Relaxed structures: P4/mmm TaRu(111) on P63/mmc Sr(10-11)

4 cells of TaRu(111) on 2 of Sr(10-11), with [1-10] along [1-210]; the film is strained by +0.0% and −0.6% in the plane and +0.5% along its normal. The learned potential PET-MAD placed the film on the substrate, for up to three pairs of terminations. DFT then relaxed up to 6 Å on each side of the interface, with the rest of the substrate held and the rest of the film rigid, and the same atoms of each slab alone.

The interface (28 Ru, 16 Sr and 28 Ta atoms), relaxed in r2SCAN+rVV10:
72
Lattice="4.2755 0 0 0 16.0189 0 0 0 38.4" pbc="T T F"
Sr 2.153 3.78 7.341
Sr 0.015 11.789 7.341
Sr 0.005 0.042 7.806
Sr 2.143 8.051 7.806
Sr 0.011 5.56 10.536
Sr 2.148 13.569 10.536
Sr 2.134 1.831 11.047
Sr 4.272 9.841 11.047
Sr 2.137 7.419 13.858
Sr 0.003 15.352 13.909
Sr 4.265 3.67 14.213
Sr 2.135 11.556 14.217
Sr 2.138 5.557 17.743
Sr 0.001 9.557 17.695
Sr 0.003 1.542 17.773
Sr 2.14 13.646 17.751
Ru 2.14 2.885 19.696
Ru 0.001 6.891 19.691
Ru 2.139 10.895 19.674
Ru 0.002 14.903 19.702
Ta 2.14 0.252 20.233
Ta 0.002 4.256 20.221
Ta 2.139 8.264 20.206
Ta 0.002 12.262 20.205
Ru 0.002 1.506 21.405
Ru 2.139 5.512 21.398
Ru 0.001 9.514 21.39
Ru 2.139 13.515 21.396
Ta 2.139 2.881 22.132
Ta 0.001 6.887 22.125
Ta 2.139 10.889 22.116
Ta 0.001 14.887 22.136
Ru 2.139 0.174 23.083
Ru 0.001 4.185 23.081
Ru 2.139 8.191 23.078
Ru 0.001 12.183 23.074
Ta 0.001 1.573 24.025
Ta 2.139 5.58 24.022
Ta 0.001 9.584 24.018
Ta 2.139 13.581 24.022
Ru 2.139 2.978 24.895
Ru 0.001 6.983 24.895
Ru 2.139 10.988 24.895
Ru 0.001 14.992 24.895
Ta 2.139 0.398 25.807
Ta 0.001 4.403 25.807
Ta 2.139 8.408 25.807
Ta 0.001 12.412 25.807
Ru 4.272 1.829 26.782
Ru 2.134 5.834 26.782
Ru 4.272 9.838 26.782
Ru 2.134 13.843 26.782
Ta 2.136 3.169 27.638
Ta 4.274 7.174 27.638
Ta 2.136 11.179 27.638
Ta 4.274 15.183 27.638
Ru 2.133 0.55 28.512
Ru 4.271 4.555 28.512
Ru 2.133 8.56 28.512
Ru 4.271 12.564 28.512
Ta 4.271 1.893 29.61
Ta 2.134 5.898 29.61
Ta 4.271 9.903 29.61
Ta 2.134 13.907 29.61
Ru 2.133 3.237 30.251
Ru 4.27 7.242 30.251
Ru 2.133 11.247 30.251
Ru 4.27 15.252 30.251
Ta 2.135 0.547 31.053
Ta 4.272 4.551 31.053
Ta 2.135 8.556 31.053
Ta 4.272 12.561 31.053

The slab of P63/mmc Sr(10-11) alone (16 Sr atoms), relaxed in r2SCAN+rVV10:
16
Lattice="4.2755 0 0 0 16.0189 0 0 0 24" pbc="T T F"
Sr 2.153 3.78 6.899
Sr 0.015 11.789 6.899
Sr 0.005 0.042 7.364
Sr 2.143 8.051 7.364
Sr 0.011 5.56 10.094
Sr 2.148 13.569 10.094
Sr 2.134 1.831 10.605
Sr 4.272 9.841 10.605
Sr 2.141 7.319 13.394
Sr 0.004 15.329 13.394
Sr 4.268 3.586 13.897
Sr 2.13 11.595 13.897
Sr 2.141 1.088 16.62
Sr 0.003 9.098 16.62
Sr 2.126 5.372 17.101
Sr 4.264 13.381 17.101

The strained slab of P4/mmm TaRu(111) alone (28 Ru and 28 Ta atoms), relaxed in r2SCAN+rVV10:
56
Lattice="4.2755 0 0 0 16.0189 0 0 0 25.6" pbc="T T F"
Ru 2.134 2.629 7.16
Ru 4.272 6.634 7.16
Ru 2.134 10.638 7.16
Ru 4.272 14.643 7.16
Ta 2.134 0.051 7.744
Ta 4.272 4.056 7.744
Ta 2.134 8.061 7.744
Ta 4.271 12.066 7.744
Ru 4.272 1.322 8.709
Ru 2.134 5.327 8.709
Ru 4.272 9.332 8.709
Ru 2.134 13.337 8.709
Ta 2.134 2.707 9.566
Ta 4.272 6.712 9.566
Ta 2.134 10.716 9.566
Ta 4.272 14.721 9.566
Ru 2.134 0.016 10.431
Ru 4.272 4.02 10.431
Ru 2.134 8.025 10.431
Ru 4.272 12.03 10.431
Ta 4.272 1.485 11.423
Ta 2.134 5.49 11.423
Ta 4.272 9.495 11.423
Ta 2.134 13.5 11.423
Ru 2.134 2.982 12.315
Ru 4.272 6.987 12.315
Ru 2.134 10.992 12.315
Ru 4.272 14.996 12.315
Ta 2.134 0.402 13.227
Ta 4.272 4.407 13.227
Ta 2.134 8.412 13.227
Ta 4.272 12.416 13.227
Ru 4.267 1.833 14.201
Ru 2.13 5.837 14.201
Ru 4.267 9.842 14.201
Ru 2.13 13.847 14.201
Ta 2.131 3.173 15.057
Ta 4.269 7.178 15.057
Ta 2.131 11.182 15.057
Ta 4.269 15.187 15.057
Ru 2.128 0.554 15.931
Ru 4.266 4.559 15.931
Ru 2.128 8.563 15.931
Ru 4.266 12.568 15.931
Ta 4.267 1.897 17.029
Ta 2.129 5.902 17.029
Ta 4.267 9.906 17.029
Ta 2.129 13.911 17.029
Ru 2.128 3.241 17.67
Ru 4.266 7.246 17.67
Ru 2.128 11.251 17.67
Ru 4.266 15.255 17.67
Ta 2.13 0.551 18.472
Ta 4.268 4.555 18.472
Ta 2.13 8.56 18.472
Ta 4.268 12.565 18.472

The interface (28 Ru, 16 Sr and 28 Ta atoms), relaxed in r2SCAN+rVV10:
72
Lattice="4.2755 0 0 0 16.0189 0 0 0 38.4" pbc="T T F"
Sr 2.153 3.78 7.385
Sr 0.015 11.789 7.385
Sr 0.005 0.042 7.85
Sr 2.143 8.051 7.85
Sr 0.011 5.56 10.579
Sr 2.148 13.569 10.579
Sr 2.134 1.831 11.091
Sr 4.272 9.841 11.091
Sr 2.1 7.375 13.856
Sr 0.049 15.364 13.864
Sr 4.23 3.596 14.315
Sr 2.139 11.579 14.315
Sr 1.121 1.393 17.514
Sr 0.769 9.4 17.49
Sr 3.014 5.673 17.558
Sr 3.143 13.7 17.555
Ta 3.134 3.054 19.537
Ta 3.032 11.065 19.528
Ta 0.927 6.876 19.947
Ta 0.959 14.883 19.949
Ru 0.978 4.235 20.254
Ru 0.912 12.242 20.251
Ru 3.102 0.439 20.445
Ru 3.061 8.45 20.442
Ta 0.97 1.793 21.143
Ta 0.92 9.803 21.138
Ta 3.077 5.734 21.378
Ta 3.085 13.741 21.379
Ru 3.101 3.108 22.115
Ru 3.063 11.116 22.112
Ru 0.932 7.42 22.388
Ru 0.955 15.428 22.39
Ta 0.949 4.735 23.012
Ta 0.939 12.743 23.012
Ta 3.092 0.746 23.131
Ta 3.072 8.756 23.13
Ru 0.953 2.121 23.983
Ru 0.936 10.13 23.981
Ru 3.079 6.26 24.132
Ru 3.084 14.269 24.132
Ta 3.082 3.597 24.953
Ta 0.944 7.602 24.953
Ta 3.082 11.606 24.953
Ta 0.944 15.611 24.953
Ru 3.082 1.017 25.865
Ru 0.944 5.022 25.865
Ru 3.082 9.026 25.865
Ru 0.944 13.031 25.865
Ta 0.945 2.4 26.734
Ta 3.083 6.404 26.734
Ta 0.945 10.409 26.734
Ta 3.083 14.414 26.734
Ru 3.079 3.79 27.704
Ru 0.941 7.794 27.704
Ru 3.079 11.799 27.704
Ru 0.941 15.804 27.704
Ta 3.082 1.128 28.64
Ta 0.944 5.133 28.64
Ta 3.082 9.137 28.64
Ta 0.944 13.142 28.64
Ru 0.94 2.519 29.369
Ru 3.078 6.523 29.369
Ru 0.94 10.528 29.369
Ru 3.078 14.533 29.369
Ta 3.081 3.821 30.465
Ta 0.944 7.826 30.465
Ta 3.081 11.83 30.465
Ta 0.944 15.835 30.465
Ru 3.077 1.228 31.061
Ru 0.939 5.232 31.061
Ru 3.077 9.237 31.061
Ru 0.939 13.242 31.061

The strained slab of P4/mmm TaRu(111) alone (28 Ru and 28 Ta atoms), relaxed in r2SCAN+rVV10:
56
Lattice="4.2755 0 0 0 16.0189 0 0 0 25.6" pbc="T T F"
Ta 3.08 3.46 7.088
Ta 0.942 7.463 7.088
Ta 3.08 11.469 7.088
Ta 0.942 15.473 7.088
Ru 3.08 0.717 7.915
Ru 0.942 4.724 7.916
Ru 3.08 8.727 7.916
Ru 0.942 12.733 7.916
Ta 0.942 2.065 8.518
Ta 3.08 6.07 8.523
Ta 0.942 10.074 8.52
Ta 3.08 14.079 8.522
Ru 3.08 3.366 9.597
Ru 0.942 7.372 9.598
Ru 3.08 11.376 9.598
Ru 0.942 15.382 9.598
Ta 3.08 0.777 10.552
Ta 0.942 4.78 10.555
Ta 3.08 8.787 10.553
Ta 0.942 12.791 10.554
Ru 0.942 2.147 11.335
Ru 3.08 6.155 11.338
Ru 0.942 10.158 11.336
Ru 3.08 14.165 11.338
Ta 3.08 3.675 12.374
Ta 0.942 7.679 12.374
Ta 3.08 11.684 12.374
Ta 0.942 15.689 12.374
Ru 3.08 1.095 13.286
Ru 0.942 5.099 13.286
Ru 3.08 9.104 13.286
Ru 0.942 13.109 13.286
Ta 0.943 2.477 14.155
Ta 3.081 6.482 14.155
Ta 0.943 10.487 14.155
Ta 3.081 14.492 14.155
Ru 3.077 3.867 15.125
Ru 0.94 7.872 15.125
Ru 3.077 11.877 15.125
Ru 0.94 15.882 15.125
Ta 3.08 1.206 16.06
Ta 0.942 5.21 16.06
Ta 3.08 9.215 16.06
Ta 0.942 13.22 16.06
Ru 0.938 2.596 16.79
Ru 3.076 6.601 16.79
Ru 0.938 10.606 16.79
Ru 3.076 14.611 16.79
Ta 3.08 3.899 17.886
Ta 0.942 7.903 17.886
Ta 3.08 11.908 17.886
Ta 0.942 15.913 17.886
Ru 3.075 1.305 18.482
Ru 0.938 5.31 18.482
Ru 3.075 9.315 18.482
Ru 0.938 13.319 18.482
